Relaxed structures from a DFT study of interstitial H at the extrinsic stacking fault on (0001) in GaN (P63mc)

They can include metastable forms and reference structures, such as a clean host or a free molecule. Learned potentials proposed many of the starting structures, and made any amorphous part.

A guest at one site (Ga132HN132, charge +1), relaxed in r2SCAN:
265
Lattice="9.551 -5.5143 0 0 11.0286 0 0 0 28.5262" pbc="T T T"
N 7.956 -2.759 1.94
N 3.18 0 1.949
N 6.365 0 1.949
N 9.548 -0.002 1.94
N 1.59 2.753 1.949
N 7.954 2.753 1.949
N 3.183 5.512 1.949
N 6.362 5.512 1.949
N 9.548 5.512 1.94
N 1.589 8.269 1.94
N 4.772 8.269 1.94
N 4.772 2.755 1.953
Ga 6.364 -3.675 2.571
Ga 9.545 -3.68 2.571
Ga 4.772 -0.924 2.57
Ga 7.959 -0.923 2.571
Ga 3.182 1.837 2.582
Ga 6.363 1.837 2.582
Ga 1.586 4.595 2.57
Ga 4.772 4.592 2.582
Ga 7.958 4.595 2.57
Ga 0 7.349 2.571
Ga 3.181 7.354 2.571
Ga 1.586 10.106 2.571
N 6.364 -3.673 4.527
N 9.543 -3.681 4.527
N 4.772 -0.927 4.526
N 7.961 -0.924 4.527
N 1.583 4.596 4.526
N 7.962 4.596 4.526
N 0.002 7.348 4.527
N 3.18 7.356 4.527
N 1.584 10.105 4.527
N 3.182 1.837 4.553
N 6.362 1.837 4.553
N 4.772 4.591 4.553
Ga 3.179 -0.018 5.148
Ga 6.366 -0.018 5.148
Ga 1.574 2.762 5.148
Ga 7.971 2.762 5.148
Ga 3.168 5.522 5.148
Ga 6.377 5.522 5.148
Ga 7.956 -2.759 5.164
Ga 0 0 5.166
Ga 9.545 0 5.166
Ga 4.772 2.755 5.177
Ga 1.589 8.269 5.164
Ga 4.772 8.266 5.166
N 7.956 -2.759 7.123
N 0 0 7.125
N 3.176 -0.03 7.104
N 6.369 -0.03 7.104
N 9.545 0 7.125
N 1.562 2.765 7.104
N 7.982 2.765 7.104
N 3.159 5.53 7.104
N 6.386 5.53 7.104
N 1.589 8.269 7.123
N 4.772 8.266 7.125
N 4.772 2.755 7.206
Ga 3.104 1.792 7.68
Ga 6.441 1.792 7.68
Ga 4.772 4.682 7.68
Ga 6.369 -3.666 7.766
Ga 9.535 -3.68 7.766
Ga 4.772 -0.929 7.76
Ga 7.964 -0.931 7.766
Ga 1.582 4.597 7.76
Ga 7.963 4.597 7.76
Ga 0.009 7.348 7.766
Ga 3.176 7.362 7.766
Ga 1.581 10.098 7.766
N 1.592 -0.92 9.721
N 4.772 -0.922 9.714
N 7.953 -0.92 9.721
N -0.001 1.839 9.721
N 3.144 1.815 9.668
N 6.401 1.815 9.668
N 9.545 1.839 9.721
Ga 4.772 2.755 9.661
N 1.588 4.594 9.714
N 4.772 4.635 9.668
N 7.957 4.594 9.714
N 3.18 7.347 9.721
N 6.365 7.347 9.721
Ga 7.956 -2.759 10.366
Ga 0.001 0.001 10.364
Ga 3.187 -0.014 10.367
Ga 6.358 -0.014 10.367
Ga 9.543 0.001 10.364
Ga 1.581 2.766 10.367
Ga 7.964 2.766 10.367
Ga 3.167 5.513 10.367
Ga 6.378 5.513 10.367
Ga 1.589 8.269 10.366
Ga 4.772 8.264 10.364
H 4.772 2.755 11.579
N 7.956 -2.759 12.316
N 3.184 0 12.317
N 6.361 0 12.317
N 9.546 -0.001 12.315
N 1.592 2.757 12.317
N 7.952 2.757 12.317
N 3.181 5.508 12.317
N 6.364 5.508 12.317
N 9.55 5.513 12.315
N 1.589 8.269 12.316
N 4.772 8.267 12.315
N 4.772 2.755 12.588
Ga 7.962 -4.593 12.969
Ga 6.365 -1.847 12.969
Ga 9.541 -1.837 12.969
Ga 1.589 0.917 12.971
Ga 4.772 0.851 13.035
Ga 7.956 0.917 12.971
Ga 3.124 3.707 13.035
Ga 6.421 3.707 13.035
Ga 1.583 6.436 12.969
Ga 4.772 6.431 12.971
Ga 0.004 9.191 12.969
Ga 3.18 9.181 12.969
N 6.363 -1.843 14.916
N 9.546 -1.838 14.916
N 1.591 0.918 14.917
N 7.954 0.918 14.917
N 9.549 3.676 14.916
N 1.586 6.431 14.916
N 4.772 6.428 14.917
N 7.959 6.431 14.916
N 3.182 9.186 14.917
N 4.772 0.902 14.96
N 3.167 3.682 14.96
N 6.377 3.682 14.96
Ga 9.549 -3.676 15.568
Ga 4.772 -0.938 15.589
Ga 7.953 -0.921 15.568
Ga 3.176 1.833 15.587
Ga 6.369 1.833 15.587
Ga 9.546 1.839 15.568
Ga 1.574 4.601 15.589
Ga 4.772 4.598 15.587
Ga 7.97 4.601 15.589
Ga 3.179 7.348 15.568
Ga 6.366 7.348 15.568
Ga 1.592 10.107 15.568
N 9.549 -3.677 17.515
N 4.772 -0.928 17.529
N 7.954 -0.921 17.515
N 3.179 1.835 17.528
N 6.365 1.835 17.528
N 9.547 1.837 17.515
N 1.582 4.597 17.529
N 4.772 4.595 17.528
N 7.962 4.597 17.529
N 3.18 7.349 17.515
N 6.365 7.349 17.515
N 1.59 10.108 17.515
Ga 7.956 -2.759 18.164
Ga 0.002 0.001 18.17
Ga 3.181 -0.005 18.171
Ga 6.364 -0.005 18.171
Ga 9.542 0.001 18.17
Ga 1.587 2.756 18.171
Ga 4.772 2.755 18.173
Ga 7.958 2.756 18.171
Ga 3.178 5.513 18.171
Ga 6.366 5.513 18.171
Ga 1.589 8.269 18.164
Ga 4.772 8.263 18.17
N 7.956 -2.759 20.111
N 3.18 -0.003 20.115
N 6.364 -0.003 20.115
N 9.546 -0.001 20.115
N 1.588 2.756 20.115
N 4.772 2.755 20.117
N 7.957 2.756 20.115
N 3.18 5.513 20.115
N 6.365 5.513 20.115
N 9.55 5.513 20.115
N 1.589 8.269 20.111
N 4.772 8.267 20.115
Ga 9.547 -3.678 20.757
Ga 4.772 -0.923 20.757
Ga 7.955 -0.922 20.757
Ga 3.18 1.836 20.757
Ga 6.365 1.836 20.757
Ga 9.548 1.837 20.757
Ga 1.587 4.594 20.757
Ga 4.772 4.594 20.757
Ga 7.957 4.594 20.757
Ga 3.18 7.35 20.757
Ga 6.365 7.35 20.757
Ga 1.589 10.107 20.757
N 9.548 -3.678 22.705
N 4.772 -0.921 22.704
N 7.956 -0.921 22.705
N 3.18 1.836 22.705
N 6.364 1.836 22.705
N 9.548 1.836 22.705
N 1.588 4.593 22.704
N 4.772 4.593 22.705
N 7.956 4.593 22.704
N 3.18 7.35 22.705
N 6.364 7.35 22.705
N 1.589 10.107 22.705
Ga 7.956 -2.759 23.344
Ga 3.181 -0.002 23.344
Ga 6.364 -0.002 23.344
Ga 9.548 -0.002 23.344
Ga 1.589 2.755 23.344
Ga 4.772 2.755 23.344
Ga 7.956 2.755 23.344
Ga 3.18 5.512 23.344
Ga 6.364 5.512 23.344
Ga 9.548 5.512 23.344
Ga 1.589 8.269 23.344
Ga 4.772 8.269 23.344
N 7.956 -2.759 25.294
N 3.181 -0.002 25.294
N 6.364 -0.002 25.294
N 9.548 -0.002 25.295
N 1.589 2.755 25.294
N 4.772 2.755 25.295
N 7.955 2.755 25.294
N 3.181 5.512 25.294
N 6.364 5.512 25.294
N 9.548 5.512 25.295
N 1.589 8.269 25.294
N 4.772 8.27 25.295
Ga 9.548 -3.678 25.929
Ga 4.772 -0.921 25.93
Ga 7.955 -0.921 25.929
Ga 3.181 1.836 25.931
Ga 6.364 1.836 25.931
Ga 9.547 1.836 25.929
Ga 1.589 4.593 25.93
Ga 4.772 4.593 25.931
Ga 7.956 4.593 25.93
Ga 3.18 7.35 25.929
Ga 6.364 7.35 25.929
Ga 1.589 10.108 25.929
N 9.549 -3.678 27.882
N 4.772 -0.92 27.884
N 7.955 -0.92 27.882
N 3.181 1.837 27.885
N 6.363 1.837 27.885
N 9.547 1.837 27.882
N 1.59 4.593 27.884
N 4.772 4.592 27.885
N 7.955 4.593 27.884
N 3.18 7.349 27.882
N 6.364 7.349 27.882
N 1.59 10.108 27.882
Ga 7.956 -2.759 28.512
Ga 3.18 -0.001 28.517
Ga 6.364 -0.001 28.517
Ga 9.548 -0.002 28.512
Ga 1.589 2.754 28.517
Ga 4.772 2.755 28.519
Ga 7.955 2.754 28.517
Ga 3.182 5.512 28.517
Ga 6.363 5.512 28.517
Ga 9.548 5.512 28.512
Ga 1.589 8.269 28.512
Ga 4.772 8.269 28.512

A guest at one site (Ga132HN132, charge +1), relaxed in r2SCAN:
265
Lattice="9.551 -5.5143 0 0 11.0286 0 0 0 28.5262" pbc="T T T"
N 4.776 -2.756 1.95
N 7.96 -2.757 1.949
N 0.001 0 1.95
N 6.367 0 1.95
N 1.593 2.757 1.95
N 4.776 2.757 1.95
N 7.96 2.757 1.949
N 0.001 5.515 1.949
N 3.184 5.515 1.949
N 6.368 5.515 1.949
N 1.593 8.272 1.95
N 3.184 0 1.951
Ga 6.368 -3.676 2.582
Ga 1.593 -0.919 2.585
Ga 4.776 -0.919 2.585
Ga 7.96 -0.919 2.582
Ga 0.001 1.838 2.583
Ga 3.184 1.838 2.585
Ga 6.368 1.838 2.583
Ga 1.593 4.595 2.582
Ga 4.776 4.595 2.582
Ga 7.96 4.596 2.582
Ga 0.001 7.353 2.582
Ga 3.184 7.353 2.583
N 6.367 -3.675 4.54
N 1.594 -0.918 4.545
N 4.775 -0.918 4.545
N 7.959 -0.918 4.54
N 0.002 1.838 4.542
N 3.184 1.837 4.545
N 6.367 1.838 4.542
N 1.593 4.594 4.54
N 4.776 4.594 4.54
N 7.961 4.596 4.54
N 0.002 7.353 4.54
N 3.184 7.354 4.542
Ga 4.776 -2.757 5.172
Ga 7.96 -2.757 5.169
Ga 0 0 5.172
Ga 3.184 0 5.176
Ga 6.368 0 5.172
Ga 1.593 2.758 5.172
Ga 4.776 2.758 5.172
Ga 7.96 2.757 5.169
Ga 0.001 5.514 5.169
Ga 3.184 5.515 5.169
Ga 6.368 5.514 5.169
Ga 1.592 8.271 5.172
N 4.777 -2.756 7.135
N 7.961 -2.758 7.127
N 0.001 -0.001 7.135
N 3.184 0 7.146
N 6.368 -0.001 7.135
N 1.594 2.757 7.135
N 4.775 2.757 7.135
N 7.959 2.757 7.127
N 0.001 5.515 7.127
N 3.184 5.516 7.127
N 6.368 5.515 7.127
N 1.592 8.273 7.135
Ga 6.372 -3.678 7.758
Ga 4.781 -0.922 7.759
Ga 7.963 -0.921 7.758
Ga -0.001 1.839 7.76
Ga 3.184 1.844 7.759
Ga 6.37 1.839 7.76
Ga 9.548 1.837 7.758
Ga 1.593 4.6 7.758
Ga 4.776 4.6 7.758
Ga 7.957 4.593 7.758
Ga 3.184 7.351 7.76
Ga 1.587 10.107 7.759
N 6.372 -3.676 9.715
N 1.594 -0.918 9.746
N 4.775 -0.918 9.746
N 7.962 -0.921 9.715
N 0 1.839 9.719
N 3.185 1.837 9.747
N 6.369 1.839 9.719
N 9.548 1.838 9.715
N 1.594 4.599 9.715
N 4.775 4.599 9.715
N 7.958 4.593 9.715
N 3.185 7.352 9.719
Ga 3.184 0 10.267
Ga 6.385 0.005 10.348
Ga 1.581 2.77 10.349
Ga 4.788 2.77 10.348
Ga 0.001 5.515 10.349
Ga 6.368 5.515 10.349
Ga 9.535 5.519 10.349
Ga 1.588 8.255 10.348
Ga 4.781 8.255 10.348
Ga 7.959 -2.756 10.354
Ga 7.961 2.758 10.354
Ga 3.185 5.513 10.354
N 7.957 -2.755 12.31
N 6.397 -0.004 12.303
N 1.582 2.784 12.303
N 4.787 2.784 12.303
N 7.963 2.759 12.31
N 0.001 5.515 12.305
N 3.184 5.512 12.31
N 6.368 5.515 12.305
N 9.523 5.511 12.303
N 1.575 8.25 12.303
N 4.794 8.25 12.303
N 3.184 0.001 12.472
Ga 6.372 -1.84 12.962
Ga 9.534 -1.821 12.962
Ga 7.984 0.927 12.962
Ga 1.461 0.996 12.954
Ga 4.908 0.995 12.954
Ga 3.184 3.682 12.962
Ga 6.386 3.694 12.962
Ga 9.548 3.674 12.962
Ga 1.587 6.41 12.962
Ga 4.782 6.41 12.962
Ga 7.936 6.441 12.962
Ga 3.184 9.04 12.954
H 3.184 0.002 13.504
N 7.959 -4.594 14.909
N 6.371 -1.839 14.906
N 1.589 0.922 14.896
N 4.78 0.922 14.896
N 7.961 0.92 14.909
N 0 3.678 14.909
N 3.184 3.68 14.906
N 6.369 3.677 14.909
N 9.549 3.676 14.906
N 1.593 6.433 14.909
N 4.776 6.433 14.909
N 3.184 9.187 14.896
Ga 6.367 -3.677 15.563
Ga 9.543 -3.671 15.569
Ga 4.787 -0.924 15.56
Ga 7.961 -0.917 15.563
Ga 6.377 1.844 15.569
Ga 3.184 1.851 15.56
Ga 1.591 4.596 15.563
Ga 4.778 4.596 15.563
Ga 7.959 4.597 15.563
Ga 3.184 7.344 15.569
Ga 0.001 7.352 15.563
Ga 1.582 10.104 15.56
N 6.368 -3.675 17.506
N 1.593 -0.918 17.5
N 4.776 -0.918 17.5
N 7.96 -0.918 17.506
N 0.001 1.839 17.508
N 3.184 1.838 17.5
N 6.368 1.839 17.508
N 1.593 4.596 17.506
N 4.776 4.596 17.506
N 7.96 4.596 17.506
N 0.001 7.354 17.506
N 3.184 7.353 17.508
Ga 4.777 -2.756 18.159
Ga 7.959 -2.756 18.16
Ga 0 0 18.159
Ga 3.184 0.001 18.156
Ga 6.369 0 18.159
Ga 1.593 2.759 18.159
Ga 4.776 2.759 18.159
Ga 7.961 2.759 18.16
Ga 0.001 5.515 18.159
Ga 3.184 5.514 18.16
Ga 6.368 5.515 18.159
Ga 1.592 8.272 18.159
N 4.776 -2.756 20.102
N 7.96 -2.756 20.103
N 0.001 0 20.102
N 3.184 0.001 20.099
N 6.368 0 20.102
N 1.593 2.758 20.102
N 4.776 2.758 20.102
N 7.96 2.758 20.103
N 0.001 5.515 20.103
N 3.184 5.515 20.103
N 6.368 5.515 20.103
N 1.593 8.273 20.102
Ga 6.368 -3.675 20.751
Ga 1.593 -0.918 20.75
Ga 4.776 -0.918 20.75
Ga 7.96 -0.918 20.751
Ga 0.001 1.839 20.75
Ga 3.184 1.838 20.75
Ga 6.368 1.839 20.75
Ga 1.593 4.596 20.751
Ga 4.776 4.596 20.751
Ga 7.96 4.596 20.751
Ga 0.001 7.353 20.751
Ga 3.184 7.353 20.75
N 6.368 -3.676 22.697
N 1.593 -0.918 22.696
N 4.776 -0.918 22.696
N 7.96 -0.918 22.697
N 0.001 1.839 22.696
N 3.184 1.838 22.696
N 6.368 1.839 22.696
N 1.593 4.596 22.697
N 4.776 4.596 22.697
N 7.96 4.596 22.697
N 0.001 7.353 22.697
N 3.184 7.353 22.696
Ga 4.776 -2.756 23.341
Ga 7.96 -2.757 23.341
Ga 0.001 0.001 23.341
Ga 3.184 0.001 23.341
Ga 6.368 0.001 23.341
Ga 1.593 2.758 23.341
Ga 4.776 2.758 23.341
Ga 7.96 2.758 23.341
Ga 0.001 5.515 23.341
Ga 3.184 5.515 23.341
Ga 6.368 5.515 23.341
Ga 1.593 8.272 23.341
N 4.776 -2.757 25.29
N 7.96 -2.757 25.29
N 0.001 0 25.29
N 3.184 0 25.29
N 6.368 0 25.29
N 1.593 2.757 25.29
N 4.776 2.757 25.29
N 7.96 2.758 25.29
N 0.001 5.515 25.29
N 3.184 5.515 25.29
N 6.368 5.515 25.29
N 1.593 8.272 25.29
Ga 6.368 -3.676 25.931
Ga 1.593 -0.919 25.931
Ga 4.776 -0.919 25.931
Ga 7.96 -0.919 25.931
Ga 0.001 1.839 25.931
Ga 3.184 1.838 25.931
Ga 6.368 1.838 25.931
Ga 1.593 4.596 25.931
Ga 4.776 4.596 25.931
Ga 7.96 4.596 25.931
Ga 0.001 7.353 25.931
Ga 3.184 7.353 25.931
N 6.368 -3.676 27.883
N 1.593 -0.919 27.883
N 4.776 -0.919 27.883
N 7.96 -0.919 27.883
N 0.001 1.838 27.883
N 3.184 1.838 27.883
N 6.368 1.838 27.883
N 1.593 4.595 27.883
N 4.776 4.595 27.883
N 7.96 4.596 27.883
N 0.001 7.353 27.883
N 3.184 7.353 27.883
Ga 4.776 -2.757 28.521
Ga 7.96 -2.757 28.52
Ga 0.001 0 28.521
Ga 3.184 0 28.521
Ga 6.368 0 28.521
Ga 1.593 2.757 28.521
Ga 4.776 2.757 28.521
Ga 7.96 2.757 28.52
Ga 0.001 5.515 28.52
Ga 3.184 5.515 28.52
Ga 6.368 5.515 28.52
Ga 1.593 8.272 28.521

A guest at one site (Ga132HN132, charge +1), relaxed in r2SCAN:
265
Lattice="9.551 -5.5143 0 0 11.0286 0 0 0 28.5262" pbc="T T T"
H 1.59 1.64 1.579
N 7.927 -2.748 1.939
N 0 0.015 1.947
N 3.184 0.015 1.947
N 6.364 0 1.941
N 1.593 2.622 1.892
N 4.808 2.766 1.939
N 7.973 2.751 1.937
N 0.004 5.488 1.933
N 3.18 5.488 1.932
N 6.371 5.515 1.941
N 1.592 8.272 1.94
N 4.762 8.265 1.937
Ga 4.778 -0.931 2.587
Ga 7.944 -0.917 2.593
Ga 6.395 1.834 2.59
Ga 4.791 4.597 2.593
Ga 7.957 4.584 2.587
Ga 1.592 4.656 2.603
Ga 6.34 7.348 2.59
Ga 0.006 7.351 2.586
Ga 3.178 7.351 2.586
Ga 1.592 10.105 2.6
Ga 9.411 -3.698 2.664
Ga 3.323 1.816 2.663
N 4.774 -0.928 4.534
N 7.957 -0.926 4.537
N 6.371 1.832 4.537
N 1.592 4.566 4.517
N 4.779 4.588 4.537
N 7.961 4.586 4.534
N 0.004 7.338 4.532
N 3.181 7.338 4.531
N 6.365 7.346 4.537
N 1.592 10.103 4.542
N 9.538 -3.682 4.567
N 3.198 1.832 4.567
Ga 7.94 -2.755 5.21
Ga 3.186 -0.02 5.202
Ga 6.364 -0.005 5.19
Ga 9.545 -0.011 5.188
Ga 1.592 2.74 5.197
Ga 7.964 2.747 5.188
Ga 4.795 2.759 5.21
Ga 3.19 5.504 5.187
Ga 6.371 5.509 5.19
Ga 9.549 5.494 5.202
Ga 1.592 8.26 5.188
Ga 4.771 8.262 5.188
N 7.956 -2.762 7.143
N 3.184 -0.008 7.139
N 6.367 -0.006 7.132
N 1.592 2.749 7.132
N 7.962 2.75 7.131
N 4.78 2.752 7.143
N 0.003 5.505 7.127
N 3.181 5.505 7.127
N 6.368 5.508 7.132
N 1.592 8.264 7.13
N 4.774 8.264 7.131
N 0 11.021 7.139
Ga 9.55 -3.683 7.787
Ga 4.777 -0.927 7.786
Ga 7.959 -0.923 7.787
Ga 3.186 1.831 7.787
Ga 6.372 1.83 7.788
Ga 1.592 4.587 7.785
Ga 4.776 4.592 7.787
Ga 7.958 4.587 7.786
Ga 0.002 7.345 7.782
Ga 3.182 7.345 7.782
Ga 6.364 7.345 7.788
Ga 1.592 10.101 7.787
N 4.776 -0.925 9.728
N 7.96 -0.923 9.728
N 0 1.833 9.728
N 3.184 1.833 9.728
N 6.369 1.833 9.729
N 1.592 4.59 9.727
N 4.775 4.592 9.728
N 7.959 4.59 9.728
N 0.001 7.347 9.725
N 3.184 7.347 9.725
N 6.367 7.347 9.729
N 1.592 10.104 9.729
Ga 7.959 -2.761 10.374
Ga 3.184 -0.005 10.374
Ga 6.368 -0.005 10.375
Ga 1.592 2.752 10.375
Ga 4.776 2.753 10.374
Ga 7.961 2.752 10.374
Ga 0.001 5.51 10.374
Ga 3.184 5.51 10.374
Ga 6.368 5.51 10.375
Ga 1.592 8.266 10.373
Ga 4.775 8.266 10.374
Ga 0 11.023 10.374
N 7.959 -2.76 12.321
N 3.184 -0.003 12.321
N 6.368 -0.003 12.322
N 1.592 2.755 12.321
N 4.776 2.755 12.321
N 7.96 2.754 12.321
N 0.001 5.512 12.321
N 3.184 5.512 12.321
N 6.368 5.511 12.322
N 1.592 8.268 12.32
N 4.775 8.268 12.321
N 0 11.026 12.321
Ga 6.367 -1.841 12.966
Ga 1.592 0.917 12.966
Ga 4.776 0.917 12.966
Ga 7.96 0.916 12.966
Ga 0 3.674 12.966
Ga 3.184 3.674 12.966
Ga 6.368 3.673 12.966
Ga 1.592 6.431 12.966
Ga 4.776 6.431 12.966
Ga 7.96 6.431 12.966
Ga 0.001 9.188 12.966
Ga 3.184 9.188 12.966
N 7.96 -4.596 14.916
N 3.184 -1.839 14.916
N 6.368 -1.839 14.916
N 1.592 0.919 14.916
N 4.776 0.919 14.916
N 7.96 0.918 14.916
N 0 3.676 14.916
N 3.184 3.676 14.916
N 6.368 3.676 14.916
N 1.592 6.433 14.916
N 4.776 6.433 14.916
N 0.001 9.19 14.916
Ga 6.368 -3.676 15.557
Ga 1.592 -0.919 15.557
Ga 4.776 -0.919 15.557
Ga 7.959 -0.919 15.557
Ga 0 1.838 15.558
Ga 3.184 1.838 15.558
Ga 6.368 1.838 15.557
Ga 1.592 4.595 15.558
Ga 4.776 4.595 15.557
Ga 7.96 4.595 15.557
Ga 0 7.352 15.557
Ga 3.184 7.352 15.557
N 6.368 -3.674 17.51
N 1.592 -0.917 17.51
N 4.776 -0.917 17.51
N 7.96 -0.917 17.51
N 0 1.84 17.51
N 3.184 1.84 17.51
N 6.368 1.84 17.51
N 1.592 4.597 17.51
N 4.776 4.597 17.51
N 7.96 4.597 17.51
N 0 7.354 17.51
N 3.184 7.354 17.51
Ga 4.776 -2.755 18.149
Ga 7.96 -2.755 18.15
Ga 0 0.002 18.15
Ga 3.184 0.002 18.15
Ga 6.367 0.002 18.149
Ga 4.776 2.759 18.15
Ga 7.959 2.759 18.149
Ga 0 5.516 18.15
Ga 3.184 5.516 18.15
Ga 6.368 5.516 18.149
Ga 1.592 8.274 18.149
Ga 1.592 2.759 18.15
N 4.776 -2.753 20.102
N 7.96 -2.754 20.103
N 0 0.004 20.103
N 3.184 0.004 20.104
N 6.367 0.004 20.102
N 1.592 2.761 20.104
N 4.776 2.761 20.103
N 7.959 2.761 20.102
N 0 5.519 20.104
N 3.184 5.519 20.104
N 6.368 5.518 20.102
N 1.592 8.276 20.102
Ga 6.367 -3.672 20.736
Ga 1.592 -0.915 20.736
Ga 4.776 -0.915 20.736
Ga 7.959 -0.915 20.735
Ga 0 1.842 20.737
Ga 3.184 1.842 20.737
Ga 6.368 1.842 20.736
Ga 1.592 4.6 20.737
Ga 4.776 4.599 20.735
Ga 7.959 4.599 20.736
Ga 0 7.358 20.736
Ga 3.184 7.358 20.736
N 6.367 -3.671 22.692
N 1.592 -0.913 22.693
N 4.776 -0.913 22.693
N 7.958 -0.913 22.691
N 0 1.844 22.695
N 3.184 1.844 22.695
N 6.369 1.844 22.692
N 1.592 4.602 22.695
N 4.777 4.601 22.691
N 7.959 4.601 22.693
N 0 7.36 22.692
N 3.184 7.36 22.692
Ga 4.776 -2.751 23.325
Ga 7.957 -2.75 23.321
Ga 0 0.004 23.323
Ga 3.184 0.004 23.323
Ga 6.367 0.006 23.324
Ga 9.548 0.009 23.319
Ga 1.592 2.763 23.323
Ga 4.778 2.764 23.321
Ga 7.959 2.764 23.325
Ga 3.187 5.523 23.319
Ga 6.368 5.521 23.324
Ga 1.592 8.278 23.325
N 4.776 -2.749 25.284
N 7.955 -2.749 25.28
N 0 0.004 25.283
N 3.184 0.004 25.283
N 6.367 0.008 25.283
N 9.545 0.012 25.278
N 1.592 2.767 25.289
N 4.78 2.766 25.28
N 7.959 2.765 25.284
N 3.19 5.526 25.278
N 6.368 5.522 25.283
N 1.592 8.28 25.285
Ga 6.365 -3.67 25.914
Ga 9.541 -3.673 25.898
Ga 1.592 -0.911 25.917
Ga 4.777 -0.913 25.914
Ga 7.957 -0.912 25.912
Ga 3.194 1.841 25.898
Ga 6.37 1.845 25.914
Ga 1.592 4.62 25.884
Ga 4.778 4.603 25.912
Ga 7.958 4.602 25.914
Ga -0.001 7.363 25.913
Ga 3.185 7.363 25.913
N 6.367 -3.67 27.874
N 9.548 -3.665 27.866
N 1.592 -0.907 27.881
N 4.776 -0.911 27.876
N 7.958 -0.913 27.873
N 3.188 1.85 27.866
N 6.369 1.844 27.874
N 1.592 4.637 27.853
N 4.777 4.602 27.873
N 7.959 4.604 27.876
N 0 7.363 27.874
N 3.184 7.363 27.874
Ga 1.592 2.808 28.362
Ga 9.545 -5.509 28.505
Ga 4.775 -2.75 28.506
Ga 7.953 -2.749 28.504
Ga 3.19 0.006 28.505
Ga 6.367 0.008 28.51
Ga 9.541 0.015 28.497
Ga 4.783 2.766 28.504
Ga 7.96 2.764 28.506
Ga 3.194 5.529 28.497
Ga 6.368 5.522 28.51
Ga 1.592 8.28 28.509
